Relaxed structures: Fm-3m Ag(100) on P4/nmm LaCuOSe(102)

6 cells of Ag(100) on 1 of LaCuOSe(102), with [001] along [010]; the film is strained by −1.0% and −2.7% in the plane and +2.6% along its normal. The learned potential PET-MAD placed the film on the substrate, for up to three pairs of terminations. DFT then relaxed up to 6 Å on each side of the interface, with the rest of the substrate held and the rest of the film rigid, and the same atoms of each slab alone.

The interface (Ag36Cu14La14O14Se14), relaxed in r2SCAN+rVV10:
92
Lattice="4.0426 0 0 0 11.9122 0 0 0 44.8" pbc="T T F"
O 0 1.399 6.526
Se 4.042 9.895 6.884
Cu 0.002 7.51 7.044
La 4.041 3.62 7.203
La 2.017 0.488 7.275
Se 2.021 6.237 7.281
O 2.021 2.746 7.97
Cu 2.023 8.868 7.969
Cu 0.005 10.063 9.349
O 4.042 4.103 9.453
Se 0.002 0.611 9.908
La 4.042 6.408 10.076
La 2.019 3.207 10.323
Se 2.024 8.999 10.434
O 2.022 5.494 10.907
Cu 2.024 11.438 10.887
Cu 0 0.937 12.384
O 0 6.893 12.384
Se 0 3.389 12.87
La 0 9.172 13.03
La 2.021 5.986 13.223
Se 2.021 11.77 13.382
Cu 2.021 2.309 13.868
O 2.021 8.265 13.868
Cu 0 3.681 15.353
O 0 9.637 15.353
Se 0 6.133 15.839
La 0 0.004 15.998
La 2.021 8.729 16.191
Se 2.021 2.601 16.351
Cu 2.021 5.053 16.837
O 2.021 11.009 16.837
O 0 0.469 18.321
Cu 0 6.425 18.321
Se 0 8.876 18.808
La 0 2.748 18.967
La 2.021 11.473 19.16
Se 2.021 5.345 19.319
O 2.021 1.84 19.806
Cu 2.021 7.797 19.806
O 0.001 3.221 21.295
Cu 0.006 9.2 21.279
Se 4.042 11.639 21.748
La 0.002 5.504 21.896
La 2.022 2.307 22.145
Se 2.025 8.107 22.267
Cu 2.019 10.557 22.706
O 2.023 4.611 22.75
Cu 0.003 0.021 24.233
O 0.002 6.02 24.235
Se 0.003 2.449 24.813
La 0.003 8.321 24.844
La 2.023 5.148 25.036
Se 2.024 10.864 25.185
O 2.024 7.443 25.584
Cu 2.024 1.483 25.877
Ag 0.003 1.535 27.749
Ag 2.025 11.459 27.847
Ag 2.025 3.475 27.904
Ag 2.025 7.473 27.884
Ag 0.003 5.444 27.965
Ag 0.003 9.48 27.982
Ag 2.025 1.495 29.911
Ag 0.003 3.46 29.993
Ag 2.025 5.484 29.978
Ag 0.003 7.475 29.972
Ag 2.025 9.476 29.977
Ag 0.003 11.477 29.96
Ag 0.004 1.508 32.072
Ag 2.025 3.488 32.057
Ag 0.004 5.483 32.073
Ag 2.025 7.478 32.061
Ag 0.004 9.47 32.074
Ag 2.025 11.45 32.054
Ag 2.025 1.517 34.176
Ag 0.004 3.502 34.176
Ag 2.025 5.487 34.176
Ag 0.004 7.473 34.176
Ag 2.025 9.458 34.176
Ag 0.004 11.444 34.176
Ag 0 1.513 36.277
Ag 2.021 3.498 36.277
Ag 0 5.483 36.277
Ag 2.021 7.469 36.277
Ag 0 9.454 36.277
Ag 2.021 11.44 36.277
Ag 2.021 1.513 38.341
Ag 4.042 3.499 38.341
Ag 2.021 5.484 38.341
Ag 4.042 7.47 38.341
Ag 2.021 9.455 38.341
Ag 4.042 11.44 38.341

The strained slab of Fm-3m Ag(100) alone (Ag36), relaxed in r2SCAN+rVV10:
36
Lattice="4.0426 0 0 0 11.9122 0 0 0 24" pbc="T T F"
Ag 0.003 1.531 6.788
Ag 2.024 3.516 6.788
Ag 0.003 5.502 6.788
Ag 2.024 7.487 6.788
Ag 0.003 9.472 6.788
Ag 2.024 11.458 6.788
Ag 2.024 1.53 8.853
Ag 0.003 3.516 8.853
Ag 2.024 5.501 8.853
Ag 0.003 7.487 8.853
Ag 2.024 9.472 8.853
Ag 0.003 11.457 8.853
Ag 0.004 1.531 10.953
Ag 2.026 3.516 10.953
Ag 0.004 5.502 10.953
Ag 2.026 7.487 10.953
Ag 0.004 9.472 10.953
Ag 2.026 11.458 10.953
Ag 2.027 1.532 13.047
Ag 0.006 3.517 13.047
Ag 2.027 5.502 13.047
Ag 0.006 7.488 13.047
Ag 2.027 9.473 13.047
Ag 0.006 11.459 13.047
Ag 0.002 1.528 15.148
Ag 2.023 3.513 15.148
Ag 0.002 5.498 15.148
Ag 2.023 7.484 15.148
Ag 0.002 9.469 15.148
Ag 2.023 11.454 15.148
Ag 2.023 1.528 17.212
Ag 0.002 3.514 17.212
Ag 2.023 5.499 17.212
Ag 0.002 7.484 17.212
Ag 2.023 9.47 17.212
Ag 0.002 11.455 17.212
